Relaxed structures: Fm-3m SnTe(100) on I4/mmm Sr2ZnN2(001)

4 cells of SnTe(100) on 5 of Sr2ZnN2(001), with [01-1] along [2-10]; the film is strained by −4.2% and −4.2% in the plane and +0.0% along its normal. The learned potential PET-MAD placed the film on the substrate, for up to three pairs of terminations. DFT then relaxed up to 6 Å on each side of the interface, with the rest of the substrate held and the rest of the film rigid, and the same atoms of each slab alone.

The interface (40 N, 28 Sn, 40 Sr, 28 Te and 20 Zn atoms), relaxed in r2SCAN+rVV10:
156
Lattice="3.8412 7.6824 0 -7.6824 3.8412 0 0 0 60.48" pbc="T T F"
Sr -7.677 3.843 7.427
Sr -3.836 3.843 7.427
Sr 0.005 3.843 7.427
Sr -3.836 7.684 7.427
Sr 0.005 7.684 7.427
N -1.917 1.92 7.716
N -5.758 5.762 7.716
N -1.917 5.762 7.716
N 1.924 5.762 7.716
N -1.917 9.603 7.716
Zn -1.919 1.922 9.537
Zn -5.76 5.763 9.537
Zn -1.919 5.763 9.537
Zn 1.922 5.763 9.537
Zn -1.919 9.604 9.537
N -1.922 1.92 11.361
N -5.763 5.762 11.361
N -1.922 5.762 11.361
N 1.92 5.762 11.361
N -1.922 9.603 11.361
Sr -3.845 3.841 11.543
Sr -0.004 3.841 11.543
Sr -3.845 7.682 11.543
Sr -0.004 7.682 11.543
Sr 3.837 7.682 11.543
Sr -1.921 1.921 13.887
Sr -5.762 5.762 13.887
Sr -1.921 5.762 13.887
Sr 1.921 5.762 13.887
Sr -1.921 9.603 13.887
N 0 0 14.083
N -3.841 3.841 14.083
N 0 3.841 14.083
N -3.841 7.682 14.083
N 0 7.682 14.083
Zn 0 0 15.909
Zn -3.841 3.841 15.909
Zn 0 3.841 15.909
Zn -3.841 7.682 15.909
Zn 0 7.682 15.909
N 0 0 17.735
N -3.841 3.841 17.735
N 0 3.841 17.735
N -3.841 7.682 17.735
N 0 7.682 17.735
Sr -1.921 1.921 17.932
Sr -5.762 5.762 17.932
Sr -1.921 5.762 17.932
Sr 1.921 5.762 17.932
Sr -1.921 9.603 17.932
Sr 0 0 20.279
Sr -3.841 3.841 20.279
Sr 0 3.841 20.279
Sr -3.841 7.682 20.279
Sr 0 7.682 20.279
N -1.921 1.921 20.475
N -5.762 5.762 20.475
N -1.921 5.762 20.475
N 1.921 5.762 20.475
N -1.921 9.603 20.475
Zn -1.921 1.921 22.301
Zn -5.762 5.762 22.301
Zn -1.921 5.762 22.301
Zn 1.921 5.762 22.301
Zn -1.921 9.603 22.301
N -1.921 1.921 24.127
N -5.762 5.762 24.127
N -1.921 5.762 24.127
N 1.921 5.762 24.127
N -1.921 9.603 24.127
Sr 0 0 24.323
Sr -3.841 3.841 24.323
Sr 0 3.841 24.323
Sr -3.841 7.682 24.323
Sr 0 7.682 24.323
Sr -1.929 1.93 26.679
Sr 1.911 5.75 26.677
Sr -5.749 5.769 26.68
Sr -1.919 5.759 26.655
Sr -1.91 9.589 26.679
N -3.844 3.833 26.808
N 0.009 3.835 26.807
N -3.847 7.685 26.81
N 0.007 7.689 26.809
N -3.839 11.52 27.142
Zn -3.858 3.833 28.627
Zn 0.001 3.811 28.626
Zn -3.838 7.697 28.629
Zn 0.029 7.672 28.628
Zn -3.838 11.517 28.95
N -3.863 3.845 30.434
N -0.018 3.794 30.433
N 0.037 7.635 30.435
N -3.808 7.693 30.436
Sr -1.98 2.055 30.841
Sr 1.774 5.657 30.827
Sr -5.602 5.828 30.846
Sr -1.918 5.751 30.796
Sr -1.81 9.431 30.833
N -3.836 11.513 30.841
Sn -3.778 11.442 32.916
Te -0.83 2.726 34.039
Te -4.719 4.662 34.03
Te -2.779 8.541 34.047
Te 1.098 6.612 34.056
Sn -5.634 7.573 34.118
Sn 0.105 9.478 34.118
Sn -1.812 5.638 34.271
Sn -0.831 2.694 37.1
Sn -4.731 4.663 37.082
Sn 1.125 6.6 37.115
Te -5.643 7.549 37.088
Sn -2.768 8.549 37.103
Te 0.12 9.469 37.088
Te -1.8 5.623 37.207
Te -3.719 11.386 37.227
Te -0.833 2.743 40.323
Te -4.675 4.663 40.323
Sn -1.794 5.624 40.323
Te 1.087 6.584 40.323
Sn -5.635 7.544 40.323
Te -2.754 8.505 40.323
Sn 0.127 9.465 40.323
Sn -3.714 11.386 40.323
Sn -0.833 2.743 43.493
Sn -4.675 4.663 43.493
Te -1.794 5.624 43.493
Sn 1.087 6.584 43.493
Te -5.635 7.544 43.493
Sn -2.754 8.505 43.493
Te 0.127 9.465 43.493
Te -3.714 11.386 43.493
Te -0.833 2.743 46.662
Te -4.675 4.663 46.662
Sn -1.794 5.624 46.662
Te 1.087 6.584 46.662
Sn -5.635 7.544 46.662
Te -2.754 8.505 46.662
Sn 0.127 9.465 46.662
Sn -3.714 11.386 46.662
Sn -0.826 2.731 49.937
Sn -4.667 4.651 49.937
Te -1.783 5.609 49.862
Sn 1.095 6.572 49.937
Te -5.624 7.529 49.862
Sn -2.746 8.492 49.937
Te 0.138 9.45 49.862
Te -3.704 11.37 49.862
Sn -1.811 5.633 52.854
Sn -5.653 7.553 52.854
Sn 0.109 9.474 52.854
Sn -3.732 11.395 52.854
Te -0.852 2.75 53.021
Te -4.693 4.67 53.021
Te 1.069 6.591 53.021
Te -2.773 8.511 53.021

The strained slab of Fm-3m SnTe(100) alone (28 Sn and 28 Te atoms), relaxed in r2SCAN+rVV10:
56
Lattice="3.8412 7.6824 0 -7.6824 3.8412 0 0 0 33.6" pbc="T T F"
Te -0.836 2.746 7.284
Te -4.678 4.667 7.284
Te 1.084 6.588 7.284
Te -2.757 8.508 7.284
Sn -1.798 5.628 7.474
Sn -5.639 7.549 7.474
Sn 0.122 9.47 7.473
Sn -3.719 11.39 7.473
Sn -0.838 2.746 10.341
Sn -4.68 4.668 10.341
Sn 1.082 6.588 10.341
Sn -2.758 8.508 10.341
Te -1.8 5.628 10.465
Te -5.641 7.549 10.465
Te 0.121 9.47 10.465
Te -3.72 11.39 10.465
Te -0.837 2.749 13.63
Te -4.678 4.67 13.63
Sn -1.797 5.63 13.63
Te 1.084 6.59 13.63
Sn -5.638 7.551 13.63
Te -2.757 8.511 13.63
Sn 0.124 9.471 13.63
Sn -3.718 11.392 13.63
Sn -0.837 2.749 16.799
Sn -4.678 4.67 16.799
Te -1.797 5.63 16.799
Sn 1.084 6.59 16.799
Te -5.638 7.551 16.799
Sn -2.757 8.511 16.799
Te 0.124 9.471 16.799
Te -3.718 11.392 16.799
Te -0.837 2.749 19.969
Te -4.678 4.67 19.969
Sn -1.797 5.63 19.969
Te 1.084 6.59 19.969
Sn -5.638 7.551 19.969
Te -2.757 8.511 19.969
Sn 0.124 9.471 19.969
Sn -3.718 11.392 19.969
Sn -0.829 2.737 23.244
Sn -4.67 4.657 23.244
Te -1.786 5.615 23.169
Sn 1.092 6.578 23.244
Te -5.628 7.536 23.169
Sn -2.749 8.499 23.244
Te 0.134 9.456 23.169
Te -3.707 11.377 23.169
Sn -1.815 5.639 26.16
Sn -5.656 7.56 26.16
Sn 0.106 9.48 26.16
Sn -3.735 11.401 26.16
Te -0.855 2.756 26.328
Te -4.697 4.676 26.328
Te 1.065 6.597 26.328
Te -2.776 8.518 26.328
